Relaxed surfaces of Mn4Ta2O9 (P-3c1)

Miller indices refer to the conventional cell with roughly a = 5.3 Å, c = 14.3 Å. A slab's termination, or an adsorbate's site, needn't be the most stable one. Unless it was free, the lattice is the bulk crystal's, which may come from another functional.

A (01-12) slab (32 Mn, 72 O and 16 Ta atoms), relaxed in r2SCAN+U with the first 60 atoms held:
120
Lattice="10.648 0 0 0 17.058 0 0 0 22.6579" pbc="T T F"
O 4.577 7.911 8.774
O 9.901 7.911 8.774
O 3.409 16.44 8.774
O 8.733 16.44 8.774
O 3.612 5.066 8.915
O 8.936 5.066 8.915
O 4.374 13.595 8.915
O 9.698 13.595 8.915
O 4.587 2.328 9.007
O 9.911 2.328 9.007
O 3.399 10.857 9.007
O 8.723 10.857 9.007
Mn 2.662 1.54 9.204
Mn 7.986 1.54 9.204
Mn 0 10.069 9.204
Mn 5.324 10.069 9.204
Ta 0 4.308 9.252
Ta 5.324 4.308 9.252
Mn 2.662 7.09 9.291
Mn 7.986 7.09 9.291
Ta 2.662 12.837 9.252
Ta 7.986 12.837 9.252
Mn 0 15.619 9.291
Mn 5.324 15.619 9.291
O 0.966 5.765 10.004
O 6.29 5.765 10.004
O 1.696 14.294 10.004
O 7.02 14.294 10.004
O 1.474 3.018 10.081
O 6.798 3.018 10.081
O 1.188 11.547 10.081
O 6.512 11.547 10.081
O 0.966 0.272 10.158
O 6.29 0.272 10.158
O 1.696 8.801 10.158
O 7.02 8.801 10.158
Ta 0 1.729 10.91
Ta 5.324 1.729 10.91
Mn 0 7.475 10.871
Mn 5.324 7.475 10.871
Ta 2.662 10.258 10.91
Ta 7.986 10.258 10.91
Mn 2.662 16.004 10.871
Mn 7.986 16.004 10.871
Mn 2.662 4.497 10.958
Mn 7.986 4.497 10.958
Mn 0 13.026 10.958
Mn 5.324 13.026 10.958
O 3.612 0.971 11.246
O 8.936 0.971 11.246
O 4.587 3.708 11.155
O 9.911 3.708 11.155
O 4.374 9.5 11.246
O 9.698 9.5 11.246
O 3.399 12.237 11.155
O 8.723 12.237 11.155
O 3.409 6.654 11.387
O 8.733 6.654 11.387
O 4.577 15.183 11.387
O 9.901 15.183 11.387
O 9.5 6.699 6.19
O 3.81 15.228 6.19
O 9.672 0.535 6.369
O 4.221 6.286 6.378
O 3.637 9.063 6.37
O 9.09 14.815 6.378
O 2.21 1.097 6.985
Mn 2.671 5.194 7.025
Mn 7.879 5.518 7.008
Ta 5.01 7.888 6.981
O 0.451 9.626 6.985
Mn 10.64 13.723 7.026
Mn 5.431 14.046 7.008
Ta 8.3 16.416 6.981
Mn 0.22 1.891 7.103
Ta 0.034 7.76 7.112
Mn 2.441 10.419 7.103
Ta 2.628 16.289 7.112
O 7.28 1.154 7.233
O 6.029 9.685 7.231
Mn 5.716 2.134 7.281
Mn 7.595 10.662 7.281
O 6.851 7.13 7.382
O 6.459 15.658 7.381
O 1.617 6.891 7.467
O 1.045 15.42 7.467
O 0.872 4.032 7.568
O 6.18 4.135 7.566
O 1.79 12.562 7.568
O 7.13 12.663 7.566
O 6.18 1.903 12.595
O 0.872 2.003 12.594
O 7.129 10.432 12.595
O 1.79 10.533 12.594
O 1.045 7.675 12.695
O 1.618 16.204 12.695
O 6.459 7.433 12.781
O 6.852 15.963 12.782
Mn 5.717 3.905 12.878
O 7.285 4.88 12.931
Mn 7.592 12.433 12.879
O 6.026 13.411 12.93
Ta 2.627 6.806 13.05
Ta 0.035 15.334 13.05
Mn 2.67 0.843 13.135
Mn 0.221 4.146 13.058
Mn 10.64 9.373 13.136
Mn 2.442 12.674 13.058
Mn 7.879 0.518 13.154
O 2.21 4.939 13.177
Ta 8.301 6.678 13.181
Mn 5.432 9.046 13.155
O 0.453 13.468 13.176
Ta 5.01 15.206 13.182
O 9.675 5.503 13.792
O 9.09 8.28 13.783
O 3.636 14.031 13.793
O 4.22 16.809 13.783
O 3.809 7.868 13.972
O 9.501 16.395 13.972

A (01-12) slab with H added as an adsorbate (1 H, 32 Mn, 72 O and 16 Ta atoms, net moment 1 μB), relaxed in r2SCAN+U with the first 30 atoms held:
121
Lattice="10.648 0 0 0 17.058 0 0 0 22.6579" pbc="T T F"
O 9.5 6.699 6.188
O 3.81 15.228 6.188
O 9.672 0.535 6.367
O 4.221 6.286 6.376
O 3.637 9.063 6.368
O 9.09 14.815 6.376
O 2.21 1.097 6.983
Mn 2.671 5.194 7.023
Mn 7.879 5.518 7.006
Ta 5.01 7.888 6.979
O 0.451 9.626 6.983
Mn 10.64 13.723 7.024
Mn 5.431 14.046 7.006
Ta 8.3 16.416 6.979
Mn 0.22 1.891 7.102
Ta 0.034 7.76 7.11
Mn 2.441 10.419 7.101
Ta 2.628 16.289 7.11
O 7.28 1.154 7.231
O 6.029 9.685 7.229
Mn 5.716 2.134 7.279
Mn 7.595 10.662 7.279
O 6.851 7.13 7.38
O 6.459 15.658 7.379
O 1.617 6.891 7.465
O 1.045 15.42 7.465
O 0.872 4.032 7.566
O 6.18 4.135 7.564
O 1.79 12.562 7.566
O 7.13 12.663 7.564
O 9.034 5.063 8.751
O 4.494 7.937 8.801
O 9.826 7.954 8.77
O 4.255 13.545 8.771
O 3.496 16.439 8.77
O 8.84 16.456 8.794
O 4.641 2.336 8.949
O 3.641 5.027 8.933
O 9.649 13.537 8.947
O 10.04 2.307 9.026
O 8.614 10.895 9.03
Mn 2.748 1.602 9.129
Mn 8.105 1.589 9.079
Mn 5.211 10.02 9.119
O 3.273 10.822 9.058
Ta 0.047 4.297 9.225
Ta 5.376 4.337 9.25
Mn 7.869 7.206 9.215
Mn 10.551 10.097 9.162
Ta 2.533 12.81 9.25
Mn 5.479 15.856 9.173
Mn 2.675 7.087 9.33
Ta 7.91 12.876 9.258
Mn 0.062 15.693 9.329
O 6.382 5.775 9.947
O 6.894 3.012 10.026
O 1.032 5.736 10.041
O 6.907 14.33 9.967
O 1.098 0.353 10.075
O 6.429 0.354 10.115
O 1.621 3.04 10.087
O 1.6 8.873 10.055
O 6.89 8.864 10.144
O 1.025 11.591 10.08
O 6.367 11.582 10.08
O 1.65 14.302 10.056
Mn 5.13 13.125 10.645
Mn 7.934 16.039 10.747
Mn 0.042 7.457 10.755
Mn 2.718 16.04 10.787
Ta 0.175 1.793 10.997
Ta 5.49 1.79 10.989
Mn 8.041 4.473 10.985
Mn 5.506 7.361 10.951
Ta 2.549 10.271 10.979
Ta 7.821 10.283 10.975
Mn 10.479 12.98 11.02
Mn 2.779 4.429 11.057
O 3.781 0.963 11.239
O 4.74 3.689 11.188
O 10.023 3.699 11.159
O 8.85 6.655 11.182
O 9.562 9.614 11.212
O 3.285 12.227 11.167
O 9.801 15.187 11.23
O 3.568 6.626 11.266
O 8.497 12.3 11.275
O 4.505 15.014 11.338
O 9.182 0.934 11.415
O 4.144 9.448 11.493
O 6.4 1.865 12.62
O 1.146 7.768 12.558
O 6.912 10.474 12.647
O 1.585 10.605 12.619
O 6.916 16.047 12.627
O 1.601 16.275 12.615
O 1.061 2.069 12.655
O 6.531 7.507 12.72
O 7.238 4.931 12.787
Ta 2.709 6.852 12.913
Mn 7.148 12.47 12.894
Ta 10.639 15.41 12.887
Ta 8.342 6.643 13.005
Mn 2.188 12.586 13.023
Mn 8.022 0.665 13.14
Mn 2.815 0.888 13.123
Mn 0.308 4.184 13.072
O 2.185 5.042 13.1
Mn 10.57 9.355 13.077
O 0.343 13.562 13.114
Mn 5.363 9.008 13.227
Ta 4.791 15.044 13.225
H 7.301 15.349 13.182
Mn 5.655 3.894 13.284
O 9.677 5.497 13.695
O 9.079 8.24 13.688
O 3.449 13.897 13.724
O 6.251 13.883 13.763
O 9.448 16.362 13.907
O 4.233 16.682 13.863
O 3.829 7.821 13.993

A (01-12) slab with H added as an adsorbate (1 H, 32 Mn, 72 O and 16 Ta atoms, net moment 1 μB), relaxed in r2SCAN+U with the first 30 atoms held:
121
Lattice="10.648 0 0 0 17.058 0 0 0 22.6579" pbc="T T F"
O 9.5 6.699 6.188
O 3.81 15.228 6.188
O 9.672 0.535 6.367
O 4.221 6.286 6.376
O 3.637 9.063 6.368
O 9.09 14.815 6.376
O 2.21 1.097 6.983
Mn 2.671 5.194 7.023
Mn 7.879 5.518 7.006
Ta 5.01 7.888 6.979
O 0.451 9.626 6.983
Mn 10.64 13.723 7.024
Mn 5.431 14.046 7.006
Ta 8.3 16.416 6.979
Mn 0.22 1.891 7.102
Ta 0.034 7.76 7.11
Mn 2.441 10.419 7.101
Ta 2.628 16.289 7.11
O 7.28 1.154 7.231
O 6.029 9.685 7.229
Mn 5.716 2.134 7.279
Mn 7.595 10.662 7.279
O 6.851 7.13 7.38
O 6.459 15.658 7.379
O 1.617 6.891 7.465
O 1.045 15.42 7.465
O 0.872 4.032 7.566
O 6.18 4.135 7.564
O 1.79 12.562 7.566
O 7.13 12.663 7.564
O 9.019 5.051 8.765
O 4.505 7.926 8.802
O 9.834 7.938 8.767
O 4.277 13.617 8.762
O 3.47 16.471 8.772
O 8.818 16.474 8.806
O 3.65 4.994 8.933
O 9.653 13.572 8.938
O 4.647 2.319 8.981
O 10.013 2.32 9.028
O 3.31 10.842 9.041
O 8.665 10.896 8.951
Mn 2.704 1.596 9.114
Mn 8.094 1.563 9.097
Mn 5.239 10.038 9.109
Mn 10.565 10.136 9.142
Ta 0.051 4.304 9.224
Mn 7.867 7.265 9.201
Ta 2.612 12.825 9.233
Mn 5.391 15.667 9.213
Ta 5.392 4.334 9.256
Mn 2.668 7.134 9.318
Ta 7.921 12.863 9.257
Mn 0.011 15.626 9.315
O 1.031 5.743 10.046
O 6.383 5.763 9.976
O 1.631 8.881 10.041
O 6.412 11.537 10.038
O 1.627 14.271 10.037
O 6.906 14.301 9.985
O 1.023 0.351 10.059
O 1.593 3.035 10.079
O 6.865 2.997 10.063
O 6.905 8.87 10.142
O 1.069 11.576 10.079
O 6.363 0.255 10.153
Mn 2.583 16.029 10.738
Mn 7.891 15.976 10.742
Mn 0.05 7.529 10.752
Ta 5.413 1.705 10.911
Mn 8.087 4.539 10.921
Mn 5.506 7.416 10.927
Ta 0.121 1.789 10.991
Mn 2.746 4.475 10.983
Ta 2.569 10.293 10.974
Ta 7.832 10.315 10.996
Mn 10.513 12.942 11.014
Mn 5.283 12.983 11.005
O 3.681 1.009 11.19
O 4.69 3.694 11.221
O 10.019 3.716 11.159
O 3.57 6.639 11.243
O 8.87 6.675 11.176
O 9.586 9.598 11.183
O 3.311 12.233 11.164
O 8.544 12.252 11.205
O 4.372 15.126 11.243
O 9.744 15.186 11.245
O 9.109 0.966 11.419
O 4.166 9.446 11.486
O 6.284 1.845 12.609
O 1.03 2.084 12.644
O 1.147 7.797 12.571
O 6.945 10.426 12.648
O 1.63 10.616 12.625
O 1.496 16.288 12.586
O 6.552 7.442 12.723
O 7.389 4.909 12.84
O 6.842 15.946 12.77
Mn 5.856 3.865 12.902
Ta 2.713 6.875 12.892
O 5.982 13.495 12.911
Ta 10.574 15.373 12.903
Mn 0.342 4.208 13.044
Ta 8.412 6.706 13.008
Mn 2.238 12.602 13.037
Mn 7.954 0.606 13.133
Mn 2.716 0.827 13.075
O 2.274 5.037 13.109
Mn 10.574 9.449 13.066
O 0.404 13.553 13.074
Ta 4.751 15.06 13.072
H 7.344 15.205 13.149
Mn 5.427 9.009 13.212
Mn 7.606 12.376 13.316
O 9.776 5.573 13.682
O 9.099 8.299 13.689
O 3.406 14.007 13.742
O 4.223 16.741 13.719
O 9.388 16.36 13.914
O 3.876 7.791 13.964

A (01-12) slab with H added as an adsorbate (1 H, 32 Mn, 72 O and 16 Ta atoms, net moment 1 μB), relaxed in r2SCAN+U with the first 30 atoms held:
121
Lattice="10.648 0 0 0 17.058 0 0 0 22.6579" pbc="T T F"
O 9.5 6.699 6.188
O 3.81 15.228 6.188
O 9.672 0.535 6.367
O 4.221 6.286 6.376
O 3.637 9.063 6.368
O 9.09 14.815 6.376
O 2.21 1.097 6.983
Mn 2.671 5.194 7.023
Mn 7.879 5.518 7.006
Ta 5.01 7.888 6.979
O 0.451 9.626 6.983
Mn 10.64 13.723 7.024
Mn 5.431 14.046 7.006
Ta 8.3 16.416 6.979
Mn 0.22 1.891 7.102
Ta 0.034 7.76 7.11
Mn 2.441 10.419 7.101
Ta 2.628 16.289 7.11
O 7.28 1.154 7.231
O 6.029 9.685 7.229
Mn 5.716 2.134 7.279
Mn 7.595 10.662 7.279
O 6.851 7.13 7.38
O 6.459 15.658 7.379
O 1.617 6.891 7.465
O 1.045 15.42 7.465
O 0.872 4.032 7.566
O 6.18 4.135 7.564
O 1.79 12.562 7.566
O 7.13 12.663 7.564
O 9.03 5.044 8.748
O 4.501 7.937 8.806
O 9.819 7.952 8.767
O 4.292 13.566 8.784
O 3.477 16.446 8.768
O 8.86 16.47 8.788
O 4.632 2.355 8.932
O 3.631 5.031 8.938
O 9.68 13.546 8.916
Mn 8.083 1.661 9.017
O 10.023 2.29 9.033
O 8.638 10.892 9.026
Mn 2.739 1.603 9.138
Mn 5.22 10.024 9.122
Mn 10.562 10.091 9.139
O 3.3 10.833 9.057
Ta 0.045 4.282 9.23
Ta 5.364 4.338 9.25
Mn 7.857 7.217 9.223
Ta 2.597 12.811 9.231
Ta 7.94 12.891 9.233
Mn 5.437 15.744 9.229
Mn 2.672 7.087 9.337
Mn 0.046 15.642 9.327
O 6.372 5.777 9.949
O 6.886 3.008 10.034
O 1.014 5.725 10.049
O 1.044 11.553 10.044
O 6.428 11.573 10.033
O 1.038 0.333 10.079
O 6.388 0.337 10.08
O 1.589 3.022 10.096
O 1.592 8.862 10.051
O 1.631 14.267 10.059
O 7.025 14.342 10.058
O 6.918 8.896 10.18
Mn 0.025 7.456 10.749
Mn 7.97 16.21 10.694
Mn 2.645 16.06 10.764
Mn 5.493 7.374 10.944
Mn 5.16 12.965 10.896
Ta 0.119 1.767 11.017
Ta 5.48 1.777 10.98
Mn 8.02 4.483 10.995
Ta 2.513 10.276 10.992
Ta 7.829 10.35 10.967
Mn 10.586 12.955 11.001
Mn 2.768 4.398 11.059
O 3.735 1.02 11.181
O 4.744 3.686 11.192
O 9.98 3.671 11.16
O 8.827 6.662 11.178
O 9.543 9.642 11.231
O 3.237 12.222 11.175
O 8.584 12.321 11.229
O 4.445 15.123 11.201
O 3.555 6.62 11.273
O 9.721 15.124 11.294
O 9.164 0.852 11.505
O 4.116 9.446 11.496
Mn 7.724 13.838 12.355
O 6.389 1.754 12.611
O 1.04 2.075 12.647
O 1.115 7.768 12.553
O 1.58 10.623 12.637
O 1.582 16.321 12.613
O 6.508 7.527 12.717
O 6.767 10.518 12.654
O 6.904 15.69 12.728
O 7.213 4.939 12.8
H 6.441 11.438 12.842
O 5.928 13.212 12.788
Ta 2.665 6.83 12.905
Ta 0.01 15.401 12.909
Ta 8.32 6.655 13.003
Ta 4.897 15.071 13.024
Mn 2.829 0.91 13.082
Mn 0.269 4.162 13.074
O 2.153 5.02 13.086
Mn 10.556 9.368 13.089
Mn 2.297 12.632 13.078
O 0.42 13.57 13.124
Mn 7.876 0.373 13.208
Mn 5.274 8.963 13.248
Mn 5.665 3.849 13.302
O 9.663 5.511 13.679
O 9.053 8.253 13.684
O 3.547 13.99 13.715
O 4.308 16.708 13.658
O 3.773 7.773 14.018
O 9.457 16.255 13.99

A (01-12) slab with H added as an adsorbate (1 H, 32 Mn, 72 O and 16 Ta atoms, net moment 1 μB), relaxed in r2SCAN+U with the first 30 atoms held:
121
Lattice="10.648 0 0 0 17.058 0 0 0 22.6579" pbc="T T F"
O 9.5 6.699 6.188
O 3.81 15.228 6.188
O 9.672 0.535 6.367
O 4.221 6.286 6.376
O 3.637 9.063 6.368
O 9.09 14.815 6.376
O 2.21 1.097 6.983
Mn 2.671 5.194 7.023
Mn 7.879 5.518 7.006
Ta 5.01 7.888 6.979
O 0.451 9.626 6.983
Mn 10.64 13.723 7.024
Mn 5.431 14.046 7.006
Ta 8.3 16.416 6.979
Mn 0.22 1.891 7.102
Ta 0.034 7.76 7.11
Mn 2.441 10.419 7.101
Ta 2.628 16.289 7.11
O 7.28 1.154 7.231
O 6.029 9.685 7.229
Mn 5.716 2.134 7.279
Mn 7.595 10.662 7.279
O 6.851 7.13 7.38
O 6.459 15.658 7.379
O 1.617 6.891 7.465
O 1.045 15.42 7.465
O 0.872 4.032 7.566
O 6.18 4.135 7.564
O 1.79 12.562 7.566
O 7.13 12.663 7.564
O 9.02 5.061 8.764
O 4.504 7.927 8.802
O 9.844 7.937 8.77
O 4.281 13.594 8.775
O 3.475 16.472 8.77
O 8.802 16.467 8.806
O 3.648 5.007 8.929
O 8.697 10.895 8.93
O 9.681 13.576 8.937
O 4.64 2.329 8.978
O 9.994 2.322 9.041
Mn 8.076 1.506 9.125
Mn 2.695 1.603 9.115
Mn 5.229 10.022 9.11
Mn 10.592 10.135 9.139
O 3.312 10.856 9.06
Ta 0.054 4.317 9.225
Mn 7.883 7.247 9.196
Ta 2.591 12.824 9.234
Ta 7.956 12.859 9.242
Mn 5.43 15.716 9.185
Ta 5.384 4.338 9.251
Mn 2.661 7.156 9.322
Mn 10.627 15.629 9.33
O 1.03 5.759 10.043
O 6.386 5.759 9.977
O 6.448 11.505 9.997
O 1.63 14.281 10.049
O 6.923 14.291 9.956
O 1.009 0.355 10.081
O 1.587 3.044 10.072
O 6.857 2.998 10.088
O 6.919 8.844 10.132
O 1.64 8.904 10.064
O 1.075 11.589 10.088
O 6.383 0.282 10.158
Mn 2.603 16.023 10.73
Mn 0.053 7.551 10.769
Mn 5.258 12.956 10.823
Ta 5.417 1.721 10.916
Mn 8.087 4.549 10.918
Mn 5.514 7.411 10.926
Mn 7.793 15.899 10.933
Ta 0.079 1.798 10.973
Mn 2.733 4.49 10.979
Ta 2.571 10.317 11.013
Ta 7.85 10.295 10.968
Mn 10.537 12.941 11.06
O 3.677 1.016 11.184
O 4.67 3.707 11.214
O 10.015 3.738 11.152
O 3.571 6.655 11.241
O 8.879 6.676 11.181
O 9.614 9.598 11.17
O 8.566 12.246 11.191
O 3.31 12.262 11.181
O 4.441 15.167 11.188
O 9.732 15.19 11.277
O 9.098 0.978 11.468
O 4.176 9.468 11.499
O 0.996 2.122 12.636
O 1.165 7.83 12.584
O 6.977 10.401 12.619
O 1.547 16.284 12.59
O 6.175 1.851 12.67
O 6.554 7.427 12.732
O 1.651 10.677 12.652
O 6.016 13.408 12.715
O 7.404 4.896 12.845
O 6.732 16.048 12.79
Mn 5.833 3.919 12.874
Ta 2.722 6.89 12.895
Ta 5.027 15.024 12.946
Ta 10.604 15.391 12.914
Mn 2.623 0.898 13.001
Mn 0.335 4.226 13.041
Ta 8.418 6.714 13.012
O 2.272 5.052 13.104
Mn 10.588 9.488 13.071
Mn 2.37 12.749 13.063
O 0.479 13.583 13.101
Mn 7.96 0.509 13.181
Mn 5.444 9.016 13.204
Mn 7.679 12.377 13.247
H 5.028 0.449 13.624
O 9.774 5.582 13.7
O 9.118 8.308 13.671
O 4.288 16.889 13.734
O 3.602 14.149 13.772
O 3.893 7.794 13.967
O 9.481 16.379 13.974

A (01-12) slab with H added as an adsorbate (1 H, 32 Mn, 72 O and 16 Ta atoms, net moment 1 μB), relaxed in r2SCAN+U with the first 30 atoms held:
121
Lattice="10.648 0 0 0 17.058 0 0 0 22.6579" pbc="T T F"
O 9.5 6.699 6.188
O 3.81 15.228 6.188
O 9.672 0.535 6.367
O 4.221 6.286 6.376
O 3.637 9.063 6.368
O 9.09 14.815 6.376
O 2.21 1.097 6.983
Mn 2.671 5.194 7.023
Mn 7.879 5.518 7.006
Ta 5.01 7.888 6.979
O 0.451 9.626 6.983
Mn 10.64 13.723 7.024
Mn 5.431 14.046 7.006
Ta 8.3 16.416 6.979
Mn 0.22 1.891 7.102
Ta 0.034 7.76 7.11
Mn 2.441 10.419 7.101
Ta 2.628 16.289 7.11
O 7.28 1.154 7.231
O 6.029 9.685 7.229
Mn 5.716 2.134 7.279
Mn 7.595 10.662 7.279
O 6.851 7.13 7.38
O 6.459 15.658 7.379
O 1.617 6.891 7.465
O 1.045 15.42 7.465
O 0.872 4.032 7.566
O 6.18 4.135 7.564
O 1.79 12.562 7.566
O 7.13 12.663 7.564
O 9.023 5.048 8.768
O 4.504 7.929 8.802
O 9.838 7.938 8.769
O 4.275 13.601 8.772
O 3.468 16.472 8.772
O 8.813 16.466 8.806
O 3.649 5.007 8.932
O 8.67 10.895 8.95
O 9.664 13.566 8.939
O 4.641 2.335 8.979
O 10.012 2.315 9.037
Mn 8.088 1.549 9.106
Mn 2.709 1.594 9.117
Mn 5.241 10.03 9.112
Mn 10.566 10.133 9.147
O 3.31 10.847 9.059
Ta 0.054 4.298 9.225
Mn 7.87 7.264 9.201
Ta 2.6 12.825 9.233
Mn 5.417 15.712 9.187
Ta 5.392 4.342 9.252
Mn 2.672 7.126 9.318
Ta 7.929 12.862 9.253
Mn 0.004 15.633 9.319
O 1.033 5.74 10.049
O 6.386 5.77 9.975
O 1.633 8.88 10.048
O 6.421 11.528 10.028
O 1.636 14.277 10.049
O 6.908 14.297 9.973
O 1.029 0.343 10.081
O 6.38 0.302 10.11
O 1.597 3.031 10.077
O 6.866 3.016 10.067
O 6.91 8.865 10.142
O 1.068 11.58 10.086
Mn 0.053 7.524 10.756
Mn 2.593 16.029 10.752
Mn 7.863 15.958 10.798
Ta 5.425 1.721 10.918
Mn 8.095 4.543 10.921
Mn 5.513 7.417 10.931
Mn 5.257 12.979 10.935
Ta 0.118 1.787 10.997
Mn 2.742 4.474 10.984
Ta 2.57 10.288 10.978
Ta 7.836 10.315 10.996
Mn 10.513 12.946 11.023
O 3.699 1.002 11.212
O 4.682 3.702 11.219
O 10.026 3.716 11.166
O 3.575 6.644 11.245
O 8.874 6.677 11.179
O 9.595 9.604 11.183
O 3.302 12.25 11.182
O 8.543 12.257 11.209
O 4.443 15.193 11.193
O 9.741 15.164 11.245
O 9.119 0.956 11.437
O 4.169 9.45 11.487
O 6.27 1.871 12.619
O 1.04 2.077 12.646
O 1.157 7.804 12.572
O 6.947 10.416 12.642
O 1.641 10.631 12.631
O 6.773 16.044 12.648
O 1.499 16.252 12.619
O 6.554 7.434 12.734
O 7.402 4.904 12.846
Mn 5.845 3.901 12.883
Ta 2.721 6.879 12.895
O 5.858 13.419 12.879
Ta 5.084 15.225 12.935
Ta 10.544 15.377 12.911
Mn 0.348 4.214 13.046
Ta 8.416 6.707 13.012
Mn 2.273 12.631 13.005
Mn 7.934 0.565 13.14
Mn 2.703 0.812 13.071
O 2.279 5.041 13.112
Mn 10.581 9.453 13.065
O 0.441 13.574 13.125
Mn 5.436 9.014 13.212
Mn 7.573 12.424 13.289
O 9.779 5.574 13.688
O 9.111 8.297 13.69
O 3.489 14.063 13.844
O 4.147 16.645 13.751
O 9.407 16.384 13.944
O 3.884 7.796 13.968
H 2.953 14.742 14.269

A (01-12) slab (32 Mn, 72 O and 16 Ta atoms), relaxed in r2SCAN+U with the first 30 atoms held:
120
Lattice="10.648 0 0 0 17.058 0 0 0 22.6579" pbc="T T F"
O 9.5 6.699 6.188
O 3.81 15.228 6.188
O 9.672 0.535 6.367
O 4.221 6.286 6.376
O 3.637 9.063 6.368
O 9.09 14.815 6.376
O 2.21 1.097 6.983
Mn 2.671 5.194 7.023
Mn 7.879 5.518 7.006
Ta 5.01 7.888 6.979
O 0.451 9.626 6.983
Mn 10.64 13.723 7.024
Mn 5.431 14.046 7.006
Ta 8.3 16.416 6.979
Mn 0.22 1.891 7.102
Ta 0.034 7.76 7.11
Mn 2.441 10.419 7.101
Ta 2.628 16.289 7.11
O 7.28 1.154 7.231
O 6.029 9.685 7.229
Mn 5.716 2.134 7.279
Mn 7.595 10.662 7.279
O 6.851 7.13 7.38
O 6.459 15.658 7.379
O 1.617 6.891 7.465
O 1.045 15.42 7.465
O 0.872 4.032 7.566
O 6.18 4.135 7.564
O 1.79 12.562 7.566
O 7.13 12.663 7.564
O 9.026 5.077 8.766
O 4.513 7.934 8.804
O 9.844 7.943 8.77
O 4.285 13.605 8.766
O 3.465 16.472 8.77
O 8.798 16.463 8.804
O 3.653 5.015 8.933
O 9.657 13.544 8.933
O 4.642 2.345 8.974
O 9.988 2.325 9.044
O 3.321 10.853 9.044
O 8.668 10.874 8.975
Mn 8.072 1.51 9.125
Mn 2.705 1.6 9.126
Mn 5.238 10.04 9.125
Mn 10.605 10.129 9.126
Ta 0.052 4.3 9.226
Mn 7.897 7.201 9.196
Ta 2.61 12.829 9.226
Mn 5.413 15.731 9.195
Ta 5.391 4.331 9.252
Mn 2.681 7.131 9.319
Ta 7.919 12.86 9.252
Mn 10.628 15.659 9.319
O 1.043 5.742 10.044
O 6.402 5.754 9.98
O 1.62 14.271 10.044
O 6.908 14.284 9.979
O 6.378 0.299 10.129
O 1.004 0.36 10.06
O 1.583 3.042 10.071
O 6.862 3.008 10.072
O 6.933 8.829 10.129
O 1.658 8.889 10.059
O 6.448 11.537 10.073
O 1.079 11.571 10.071
Mn 0.08 7.512 10.745
Mn 2.583 16.041 10.746
Ta 5.417 1.721 10.932
Mn 8.084 4.524 10.94
Mn 5.53 7.39 10.925
Ta 7.893 10.25 10.932
Mn 5.226 13.054 10.94
Mn 7.779 15.918 10.927
Ta 0.085 1.787 10.994
Mn 2.743 4.461 10.979
Ta 2.577 10.316 10.994
Mn 10.567 12.99 10.979
O 3.668 1.042 11.167
O 4.686 3.712 11.222
O 10.013 3.73 11.161
O 3.594 6.647 11.244
O 8.896 6.674 11.185
O 9.642 9.57 11.167
O 8.624 12.241 11.223
O 3.297 12.258 11.161
O 4.415 15.203 11.185
O 9.715 15.176 11.244
O 9.112 0.962 11.485
O 4.198 9.49 11.485
O 6.255 1.883 12.629
O 1.016 2.123 12.639
O 1.183 7.783 12.57
O 7.054 10.412 12.629
O 1.646 10.653 12.639
O 1.479 16.311 12.57
O 6.585 7.466 12.717
O 6.725 15.996 12.718
Mn 5.849 3.896 12.898
O 7.391 4.933 12.862
Ta 2.75 6.865 12.897
Mn 7.462 12.425 12.899
O 5.92 13.463 12.862
Ta 10.559 15.393 12.897
Mn 0.357 4.203 13.046
Ta 8.438 6.709 13.013
Mn 2.304 12.732 13.046
Ta 4.872 15.238 13.013
Mn 2.666 0.885 13.054
O 2.304 5.033 13.115
Mn 10.644 9.414 13.054
O 0.358 13.561 13.116
Mn 7.864 0.494 13.179
Mn 5.446 9.022 13.179
O 9.795 5.575 13.688
O 9.143 8.307 13.689
O 3.515 14.104 13.686
O 4.166 16.836 13.689
O 3.911 7.795 13.963
O 9.399 16.324 13.963
